Relaxed point defects in CuBS2 (I-42d)

Each is one defect in a periodic cell, named by the atoms that it adds and removes. Nearby atoms may have rearranged, and its site needn't be the most stable one. Unless it was free, the lattice is the bulk crystal's, which may come from another functional.

S in place of one B atom (B15Cu16S33, charge +3), loosely relaxed in r2SCAN:
64
Lattice="-9.976 0 0 0 -9.976 0 -4.988 -4.988 9.0416" pbc="T T T"
B -7.491 -7.475 0.031
B -2.484 -2.496 0.028
S -8.452 -8.741 1.128
S -3.521 -8.692 1.086
S -6.493 -6.231 1.144
S -1.52 -6.2 1.107
S -8.434 -3.767 1.111
S -3.477 -3.742 1.132
S -6.445 -1.264 1.094
S -1.518 -1.23 1.128
B -7.402 -9.973 2.186
B -2.586 -9.995 2.18
Cu -9.981 -7.444 2.206
Cu -9.975 -2.572 2.185
Cu -4.995 -7.484 2.257
B -7.466 -5.003 2.276
B -2.503 -4.985 2.264
Cu -4.988 -2.517 2.25
S -8.598 -11.131 3.182
S -11.427 -8.81 3.168
S -3.751 -10.961 3.388
S -6.243 -9.008 3.39
S -8.735 -5.977 3.389
S -3.765 -5.967 3.386
S -11.228 -4.013 3.393
S -6.227 -4.01 3.395
B -4.99 -9.98 4.523
S -10.04 -9.946 4.52
Cu -7.462 -7.455 4.505
Cu -2.518 -7.441 4.524
B -9.969 -4.992 4.527
B -4.986 -4.988 4.531
Cu -7.471 -2.494 4.491
Cu -2.513 -2.504 4.512
S -5.965 -11.232 5.654
S -4.009 -8.722 5.653
S -10.941 -6.24 5.652
S -5.962 -6.233 5.653
S -8.986 -3.743 5.658
S -4.006 -3.742 5.658
S -11.106 -11.388 5.853
S -8.809 -8.569 5.854
B -4.995 -12.486 6.79
Cu -12.527 -9.984 6.816
Cu -7.44 -9.984 6.824
B -4.981 -7.475 6.784
Cu -12.483 -5.004 6.764
Cu -7.468 -4.99 6.769
B -9.949 -12.56 6.866
B -9.969 -7.409 6.862
S -11.266 -13.494 7.939
S -6.241 -13.462 7.912
S -13.739 -11.503 7.935
S -8.74 -11.5 7.919
S -11.21 -8.462 7.914
S -6.222 -8.452 7.929
S -13.711 -6.502 7.913
S -8.693 -6.461 7.953
B -7.469 -12.46 9.022
Cu -14.948 -9.954 9.027
Cu -9.973 -9.977 9.036
B -12.461 -7.49 9.018
Cu -14.955 -4.985 9.028
Cu -9.979 -4.977 9.016

S in place of one B atom (B15Cu16S33, charge +1), loosely relaxed in r2SCAN:
64
Lattice="-9.976 0 0 0 -9.976 0 -4.988 -4.988 9.0416" pbc="T T T"
B -7.501 -7.478 0.016
B -2.502 -7.47 0.012
B -2.508 -2.467 0.017
Cu -4.983 -9.9 0.06
S -8.458 -8.74 1.116
S -3.507 -8.68 1.138
S -6.494 -6.231 1.124
S -1.512 -6.218 1.123
S -8.43 -3.786 1.061
S -3.488 -3.746 1.12
S -6.433 -1.267 1.058
S -1.547 -1.214 1.11
Cu -10.072 -2.621 2.077
B -7.425 -10.024 2.153
B -2.538 -9.932 2.249
B -7.482 -4.998 2.244
Cu -10.018 -7.52 2.271
Cu -5.027 -7.478 2.283
B -2.507 -4.997 2.258
Cu -4.985 -2.514 2.258
S -8.6 -11.234 3.027
S -11.279 -9 3.307
S -3.779 -10.942 3.383
S -6.289 -9.025 3.387
S -8.763 -5.957 3.356
S -3.742 -5.987 3.405
S -11.249 -3.998 3.373
S -6.218 -4.034 3.376
B -5.015 -9.976 4.521
Cu -12.413 -7.529 4.492
Cu -7.435 -7.393 4.457
B -9.988 -4.971 4.516
B -4.975 -4.996 4.525
Cu -7.469 -2.529 4.481
Cu -2.545 -2.493 4.489
S -9.429 -10.35 4.864
S -4.03 -8.716 5.641
S -4.023 -3.719 5.648
S -6.002 -11.212 5.658
S -10.98 -6.174 5.655
S -5.962 -6.211 5.656
S -9.004 -3.737 5.658
S -11.058 -11.383 5.781
S -8.818 -8.343 5.878
B -5.011 -12.458 6.787
Cu -12.484 -9.955 6.766
Cu -7.562 -9.961 6.79
B -4.997 -7.48 6.78
Cu -12.53 -4.982 6.767
Cu -7.471 -4.966 6.774
B -10.014 -12.57 6.875
B -9.973 -7.29 6.879
S -6.248 -13.435 7.919
S -13.727 -11.479 7.906
S -8.773 -11.513 7.94
S -6.244 -8.451 7.929
S -11.205 -8.423 7.877
S -13.726 -6.505 7.91
S -11.275 -13.511 7.962
S -8.731 -6.376 8.002
Cu -5.01 -9.965 9.031
Cu -9.993 -9.948 9.011
B -12.455 -7.497 9
Cu -4.994 -4.976 9.018

S in place of one B atom (B15Cu16S33, charge +2, atomic moments summing to 0.8 μB), loosely relaxed in r2SCAN:
64
Lattice="-9.976 0 0 0 -9.976 0 -4.988 -4.988 9.0416" pbc="T T T"
B -7.492 -7.484 0.025
B -2.485 -2.479 0.029
S -8.441 -8.751 1.128
S -3.504 -8.683 1.122
S -6.488 -6.236 1.13
S -1.517 -6.219 1.122
S -8.414 -3.78 1.08
S -3.47 -3.742 1.128
S -6.405 -1.265 1.063
S -1.523 -1.218 1.136
Cu -9.995 -2.602 2.128
B -7.38 -10.007 2.16
B -2.578 -9.987 2.209
Cu -9.989 -7.49 2.233
Cu -5.012 -7.481 2.275
B -7.464 -5.004 2.26
B -2.5 -4.989 2.264
Cu -4.981 -2.524 2.26
S -8.542 -11.199 3.079
S -11.387 -8.877 3.262
S -3.762 -10.962 3.395
S -6.253 -9.015 3.388
S -8.741 -5.971 3.374
S -3.756 -5.969 3.394
S -11.225 -4.005 3.379
S -6.227 -4.021 3.393
S -10.038 -10.064 4.501
B -5.002 -9.978 4.524
Cu -7.464 -7.445 4.497
Cu -2.514 -7.437 4.546
B -9.969 -4.983 4.519
B -4.99 -4.993 4.532
Cu -7.457 -2.493 4.493
Cu -2.54 -2.536 4.497
S -8.998 -3.717 5.643
S -5.981 -11.219 5.661
S -4.019 -8.72 5.661
S -10.935 -6.219 5.655
S -5.971 -6.229 5.654
S -4.024 -3.743 5.661
S -11.16 -11.377 5.839
S -8.802 -8.496 5.885
B -5.006 -12.479 6.79
Cu -12.537 -9.955 6.841
Cu -7.462 -9.966 6.825
B -4.989 -7.469 6.791
Cu -12.485 -5 6.756
Cu -7.479 -4.966 6.764
B -9.978 -12.543 6.852
B -9.939 -7.375 6.87
S -11.261 -13.493 7.941
S -6.248 -13.454 7.918
S -13.744 -11.509 7.936
S -8.749 -11.497 7.912
S -11.195 -8.444 7.898
S -6.219 -8.442 7.946
S -13.708 -6.499 7.914
S -8.696 -6.423 7.973
Cu -4.983 -14.957 9.032
Cu -9.95 -14.916 9.039
B -7.48 -12.457 9.031
Cu -9.973 -9.967 9.028
Cu -4.986 -9.966 9.031
B -12.439 -7.491 9.009

Cu in place of one S atom (B16Cu17S31, charge -1), loosely relaxed in r2SCAN:
64
Lattice="-9.976 0 0 0 -9.976 0 -4.988 -4.988 9.0416" pbc="T T T"
Cu -5.112 -9.918 0.034
B -2.503 -7.488 0.001
B -7.472 -2.483 0.04
B -2.493 -2.467 0.01
Cu -9.889 -9.845 0.119
Cu -8.012 -8.735 1.137
S -3.494 -8.73 1.13
S -6.52 -6.184 1.071
S -1.511 -6.244 1.12
S -8.48 -3.741 1.129
S -3.458 -3.739 1.127
S -1.502 -1.224 1.141
S -6.522 -1.294 1.204
Cu -9.886 -7.611 2.099
Cu -5.11 -7.54 2.221
B -7.473 -5 2.23
B -2.494 -9.975 2.267
B -2.496 -5.02 2.25
Cu -10.008 -2.509 2.269
Cu -4.97 -2.527 2.265
B -7.59 -10.142 2.416
S -11.182 -9.001 3.35
S -8.742 -6.03 3.33
S -3.739 -10.952 3.406
S -6.279 -9.09 3.418
S -3.776 -5.998 3.363
S -11.233 -4.047 3.387
S -6.242 -4.025 3.391
S -8.758 -11.104 3.536
B -9.977 -10.017 4.529
B -4.987 -9.957 4.54
Cu -12.442 -7.49 4.474
Cu -7.47 -7.493 4.49
B -9.979 -5.044 4.501
B -4.992 -4.996 4.52
Cu -2.483 -2.508 4.497
Cu -7.455 -2.597 4.61
S -5.979 -11.222 5.649
S -4.013 -8.661 5.634
S -10.973 -6.252 5.646
S -4.006 -3.737 5.649
S -10.972 -11.222 5.65
S -8.999 -8.722 5.659
S -5.988 -6.218 5.656
S -9.014 -3.812 5.673
Cu -12.438 -9.876 6.694
B -9.987 -12.486 6.768
B -4.99 -12.43 6.771
Cu -7.482 -9.967 6.786
B -9.978 -7.476 6.792
B -4.987 -7.429 6.803
Cu -12.462 -4.978 6.798
Cu -7.464 -4.975 6.815
S -13.745 -11.345 7.776
S -11.286 -13.362 7.897
S -6.207 -13.439 7.946
S -8.729 -11.504 7.892
S -11.233 -8.449 7.917
S -6.251 -8.429 7.906
S -8.761 -6.473 7.946
S -13.723 -6.45 7.969
B -12.599 -12.305 8.906
Cu -5.026 -9.954 9.018
Cu -9.951 -9.947 9.022

Cu in place of one S atom (B16Cu17S31, charge -3), loosely relaxed in r2SCAN:
64
Lattice="-9.976 0 0 0 -9.976 0 -4.988 -4.988 9.0416" pbc="T T T"
Cu -5.105 -9.908 0.02
B -7.467 -2.473 0.044
B -2.531 -2.47 0.038
Cu -10.011 -9.607 0.336
S -3.472 -8.727 1.114
S -1.509 -6.254 1.15
S -6.515 -6.183 1.071
S -8.471 -3.748 1.13
S -3.5 -3.745 1.136
S -1.509 -1.222 1.132
Cu -8.032 -8.706 1.162
S -6.47 -1.322 1.209
Cu -9.969 -7.73 2.019
Cu -5.099 -7.559 2.194
B -7.477 -5.023 2.217
B -2.523 -5.018 2.22
B -2.499 -9.984 2.281
Cu -4.972 -2.56 2.297
Cu -10.006 -2.501 2.256
B -7.496 -10.115 2.376
S -8.79 -6.055 3.304
S -3.758 -10.947 3.413
S -6.251 -9.081 3.407
S -11.252 -9.014 3.424
S -3.787 -5.998 3.362
S -11.248 -4.047 3.372
S -6.252 -4.042 3.395
S -8.735 -11.067 3.48
B -9.97 -10.016 4.503
Cu -12.453 -7.46 4.495
Cu -7.475 -7.486 4.467
B -9.995 -5.051 4.485
B -4.994 -5.001 4.522
Cu -2.491 -2.5 4.492
B -4.981 -9.923 4.565
Cu -7.426 -2.542 4.577
S -10.925 -11.233 5.623
S -8.995 -8.714 5.649
S -8.986 -3.801 5.608
S -4.014 -3.743 5.649
S -5.958 -11.208 5.657
S -3.996 -8.647 5.673
S -10.99 -6.235 5.663
S -5.984 -6.234 5.664
B -9.921 -12.488 6.696
Cu -12.43 -9.933 6.703
B -5 -12.461 6.787
Cu -7.468 -9.95 6.785
B -9.988 -7.473 6.783
Cu -7.486 -4.996 6.783
B -4.979 -7.429 6.851
Cu -12.486 -4.963 6.856
S -13.719 -11.401 7.795
S -6.243 -13.444 7.883
S -11.225 -13.348 7.875
S -8.72 -11.492 7.871
S -11.244 -8.453 7.904
S -6.254 -8.435 7.947
S -8.767 -6.485 7.941
S -13.751 -6.425 8.028
B -12.508 -12.373 8.891
B -7.468 -12.465 9.036
Cu -9.966 -9.964 9.005
Cu -4.998 -9.997 9.026

Cu in place of one S atom (B16Cu17S31, charge -2, atomic moments summing to 0.5 μB), relaxed in r2SCAN:
64
Lattice="-9.976 0 0 0 -9.976 0 -4.988 -4.988 9.0416" pbc="T T T"
Cu -5.11 -9.911 0.028
B -7.475 -2.469 0.044
B -2.512 -2.466 0.025
Cu -9.938 -9.698 0.258
Cu -7.994 -8.723 1.149
S -3.489 -8.728 1.124
S -1.513 -6.253 1.133
S -6.511 -6.176 1.07
S -8.477 -3.743 1.129
S -3.478 -3.743 1.13
S -1.512 -1.222 1.138
S -6.493 -1.308 1.207
Cu -9.926 -7.716 2.019
Cu -5.109 -7.551 2.213
B -7.478 -5.014 2.222
B -2.507 -5.024 2.233
B -2.501 -9.98 2.277
Cu -10.007 -2.5 2.263
Cu -4.972 -2.549 2.284
B -7.53 -10.125 2.404
S -8.774 -6.055 3.3
S -3.749 -10.952 3.413
S -6.258 -9.09 3.422
S -11.224 -9.004 3.388
S -3.785 -5.996 3.361
S -11.24 -4.049 3.375
S -6.252 -4.036 3.395
S -8.746 -11.077 3.508
B -9.978 -10.011 4.512
Cu -7.474 -7.487 4.475
Cu -2.478 -7.47 4.487
B -9.984 -5.049 4.483
B -4.997 -5.001 4.522
Cu -2.485 -2.507 4.493
B -4.978 -9.943 4.564
Cu -7.44 -2.565 4.591
S -10.947 -11.228 5.633
S -9 -3.809 5.632
S -4.014 -3.738 5.648
S -5.965 -11.216 5.657
S -9.002 -8.716 5.652
S -3.999 -8.654 5.666
S -10.979 -6.241 5.65
S -5.985 -6.227 5.661
B -9.957 -12.494 6.723
Cu -12.431 -9.916 6.709
B -4.998 -12.446 6.785
Cu -7.475 -9.955 6.785
B -9.987 -7.474 6.787
B -4.98 -7.422 6.833
Cu -12.473 -4.97 6.82
Cu -7.479 -4.99 6.796
S -13.732 -11.383 7.795
S -11.252 -13.354 7.88
S -6.233 -13.446 7.913
S -8.725 -11.499 7.875
S -11.243 -8.445 7.912
S -6.252 -8.426 7.928
S -8.768 -6.479 7.943
S -13.748 -6.419 8.014
B -12.532 -12.34 8.898
B -7.487 -12.47 9.033
Cu -9.957 -9.95 9.008
Cu -5.014 -9.977 9.024

B in place of one S atom (B17Cu16S31, charge -3), loosely relaxed in r2SCAN:
64
Lattice="-9.976 0 0 0 -9.976 0 -4.988 -4.988 9.0416" pbc="T T T"
B -2.48 -7.501 0.02
Cu -5.048 -5.121 0.026
Cu -0.059 -4.94 0.012
Cu -9.762 -9.966 0.23
B -8.142 -7.316 0.517
B -8.407 -8.728 1.127
S -3.497 -8.727 1.126
S -8.462 -3.741 1.134
S -3.522 -3.741 1.13
S -6.659 -1.203 1.064
S -1.533 -1.246 1.094
S -6.656 -6.271 1.209
S -1.531 -6.223 1.17
B -8.143 -10.129 1.756
Cu -9.768 -7.487 2.019
B -2.482 -9.962 2.245
Cu -10.042 -2.537 2.237
Cu -5.054 -2.362 2.22
Cu -5.063 -7.503 2.291
B -7.46 -4.959 2.312
B -2.525 -4.992 2.276
S -8.795 -10.99 3.336
S -11.181 -8.952 3.319
S -3.692 -10.944 3.404
S -8.719 -5.959 3.422
S -3.767 -5.977 3.398
S -11.238 -4.026 3.403
S -6.193 -3.969 3.389
S -6.108 -9.056 3.502
Cu -7.389 -12.355 4.448
Cu -12.445 -12.456 4.53
B -9.98 -9.998 4.455
Cu -12.45 -7.476 4.49
Cu -7.413 -7.516 4.476
B -9.923 -5 4.53
B -4.97 -4.965 4.547
B -4.881 -9.879 4.575
S -10.891 -11.234 5.623
S -8.975 -8.729 5.615
S -10.93 -6.246 5.645
S -8.868 -3.729 5.556
S -5.905 -11.21 5.678
S -3.884 -8.735 5.748
S -5.941 -6.226 5.662
S -3.984 -3.728 5.69
B -9.863 -12.574 6.72
B -4.99 -12.457 6.849
Cu -12.386 -10.091 6.839
Cu -7.471 -9.988 6.752
B -9.957 -7.512 6.765
B -4.931 -7.477 6.783
Cu -12.411 -4.96 6.817
Cu -7.466 -4.988 6.796
S -11.1 -13.396 7.783
S -8.674 -11.512 7.894
S -11.184 -8.508 7.915
S -6.256 -8.45 7.898
S -13.706 -6.517 7.893
S -8.752 -6.498 7.906
S -6.194 -13.501 7.986
S -13.774 -11.461 7.969
B -12.445 -7.517 9.006
B -7.514 -7.48 9.031
Cu -10.059 -4.968 8.997

B in place of one Cu atom (B17Cu15S32, charge +1, atomic moments summing to 0.5 μB), loosely relaxed in r2SCAN:
64
Lattice="-9.976 0 0 0 -9.976 0 -4.988 -4.988 9.0416" pbc="T T T"
Cu -4.986 -9.974 0.008
B -9.986 -9.998 0.114
B -2.466 -7.542 0.08
B -7.5 -2.437 0.086
S -8.542 -8.786 0.998
S -1.426 -1.183 0.998
S -6.482 -6.218 1.111
S -1.489 -6.242 1.127
S -8.478 -3.724 1.131
S -3.488 -3.744 1.117
S -3.468 -8.743 1.159
S -6.501 -1.226 1.167
Cu -9.936 -7.503 2.232
B -7.471 -4.983 2.249
B -2.502 -5 2.248
Cu -10.02 -2.48 2.232
B -7.54 -10.013 2.263
B -2.434 -9.937 2.259
Cu -5.016 -7.5 2.251
Cu -4.972 -2.48 2.265
S -8.756 -10.979 3.408
S -3.703 -10.943 3.375
S -11.203 -8.974 3.405
S -6.276 -9.003 3.377
S -8.735 -5.975 3.367
S -3.752 -5.987 3.372
S -11.227 -4.003 3.365
S -6.232 -4 3.372
Cu -12.434 -12.446 4.491
B -9.977 -9.977 4.543
B -4.989 -9.972 4.529
Cu -7.516 -7.49 4.493
Cu -2.507 -7.477 4.53
B -9.978 -4.988 4.508
B -4.986 -4.991 4.493
Cu -7.47 -2.501 4.522
S -10.973 -6.223 5.648
S -6.011 -6.21 5.615
S -3.966 -3.751 5.614
S -5.946 -11.271 5.67
S -10.947 -11.219 5.677
S -9.006 -8.723 5.674
S -4.037 -8.671 5.679
S -8.983 -3.749 5.65
B -9.955 -12.487 6.79
B -4.892 -12.531 6.784
Cu -12.486 -9.952 6.76
Cu -7.486 -10.005 6.758
B -10.003 -7.468 6.785
B -5.086 -7.416 6.787
Cu -12.476 -4.997 6.79
Cu -7.492 -4.981 6.797
S -11.21 -13.451 7.918
S -8.651 -11.558 7.91
S -13.699 -11.488 7.893
S -6.266 -8.47 7.891
S -11.311 -8.396 7.913
S -8.754 -6.509 7.912
S -6.092 -13.642 8.021
S -13.875 -6.316 8.016
B -12.429 -12.426 9.004
Cu -9.966 -9.968 9.006
Cu -4.981 -9.964 9.005
B -7.526 -7.533 8.995

B in place of one Cu atom (B33Cu31S64, charge +2), relaxed in r2SCAN:
128
Lattice="0 -9.976 -9.0416 -9.976 0 -9.0416 9.976 0 -9.0416" pbc="T T T"
B -2.431 -9.887 -24.817
S -1.222 -8.952 -23.671
S -4.002 -8.722 -21.465
S -0.966 -6.219 -21.458
S 0.992 -8.726 -21.445
Cu -2.502 -9.972 -20.334
B 0.006 -7.478 -20.325
B 4.991 -7.499 -20.339
S -1.234 -3.475 -19.259
S -6.259 -8.48 -19.227
S -1.248 -8.457 -19.208
S 3.756 -8.471 -19.202
S -3.754 -6.499 -19.196
S 1.261 -6.498 -19.213
Cu -4.997 -9.96 -18.081
Cu 0.004 -9.975 -18.09
B -2.489 -7.477 -18.083
B 2.502 -7.484 -18.083
Cu -4.984 -4.987 -18.067
Cu 0.02 -4.972 -18.107
B 7.475 -7.523 -17.985
B 2.51 -2.458 -17.982
S -8.648 -8.864 -17.027
S -3.476 -8.719 -16.957
S 1.523 -8.728 -16.96
S -6.573 -6.301 -16.965
S -1.5 -6.218 -16.971
S 3.48 -6.219 -16.971
S -3.399 -3.673 -16.964
S -1.325 -1.111 -17.025
S 6.5 -8.743 -16.914
S 1.505 -3.724 -16.943
B -2.497 -9.972 -15.842
Cu -9.951 -7.471 -15.811
Cu -5.01 -7.492 -15.845
Cu 0.007 -7.474 -15.85
Cu 4.967 -7.462 -15.821
B -2.472 -4.986 -15.834
B 2.506 -4.986 -15.816
B 7.474 -4.992 -15.816
Cu -0.022 -2.507 -15.811
B 2.433 -0.091 -15.775
S -6.296 -8.997 -14.714
S -1.246 -8.985 -14.726
S 3.761 -9.009 -14.71
S -8.731 -5.956 -14.675
S -3.749 -5.964 -14.719
S 1.252 -5.974 -14.702
S 6.232 -5.971 -14.69
S -6.225 -4.013 -14.718
S -1.243 -4.021 -14.675
S 3.746 -4.006 -14.69
S -3.678 -0.98 -14.713
S 1.224 -1.025 -14.63
B 5.014 -9.964 -13.574
Cu -7.488 -7.472 -13.56
Cu -2.503 -7.487 -13.591
Cu 2.534 -7.472 -13.611
B -4.987 -4.988 -13.565
B 4.989 -4.989 -13.558
Cu -2.481 -2.505 -13.559
B 4.965 -0.013 -13.575
Cu 7.474 -7.448 -13.534
B 0.015 -5.014 -13.549
B 9.964 -4.963 -13.548
Cu 2.508 -2.529 -13.534
B 0.002 0 -13.501
S -4.02 -8.724 -12.458
S 1.023 -8.749 -12.5
S -5.953 -1.252 -12.457
S -0.979 -6.299 -12.417
S -5.963 -6.229 -12.418
S 4.006 -6.235 -12.433
S 0.969 -3.756 -12.418
S -8.994 -3.676 -12.417
S -4.01 -3.746 -12.418
S 5.972 -3.741 -12.433
S 4.005 -1.253 -12.424
S -0.989 -1.25 -12.403
B 0.089 -7.544 -11.352
Cu -2.504 -9.948 -11.34
B 4.985 -7.475 -11.305
Cu -7.492 -4.972 -11.303
Cu -2.482 -5.004 -11.304
Cu 2.514 -4.964 -11.315
Cu 7.464 -5.013 -11.315
B -4.987 -2.478 -11.297
B -0.002 -2.498 -11.284
B 4.993 -2.502 -11.304
Cu 2.506 -0.007 -11.292
S -3.67 -6.57 -10.175
S 1.235 -6.501 -10.217
S -1.258 -3.478 -10.171
S 3.755 -3.478 -10.154
S -6.301 -3.408 -10.172
S -3.753 -1.506 -10.16
S 1.251 -1.519 -10.167
S 6.26 -1.497 -10.184
S -1.115 -8.649 -10.1
S -8.861 -1.326 -10.101
B 2.451 -7.476 -9.142
Cu -4.981 -4.991 -9.076
Cu -0.015 -5.003 -9.064
B 7.527 -2.502 -9.142
B -2.498 -2.493 -9.04
B 2.492 -2.499 -9.041
Cu 5.001 -0.016 -9.038
S -1.501 -6.252 -7.902
S -3.476 -3.757 -7.928
S 1.503 -3.757 -7.928
S 3.479 -1.256 -7.915
S -6.496 -1.233 -7.872
S -1.519 -1.246 -7.919
B 2.475 -4.99 -6.792
Cu -4.964 -2.516 -6.778
Cu -0.005 -2.505 -6.807
Cu 5.012 -2.486 -6.802
B 2.5 -0.005 -6.8
S -1.25 -4.003 -5.66
S -3.759 -0.967 -5.668
S 1.247 -0.99 -5.684
Cu -2.531 -2.505 -4.569
B 0.001 0 -4.582
Cu 2.508 -2.487 -4.549
S -1.021 -1.226 -3.458
B -0.086 -2.429 -2.31
Cu 2.505 -0.03 -2.299
B 0.001 0 -0.001
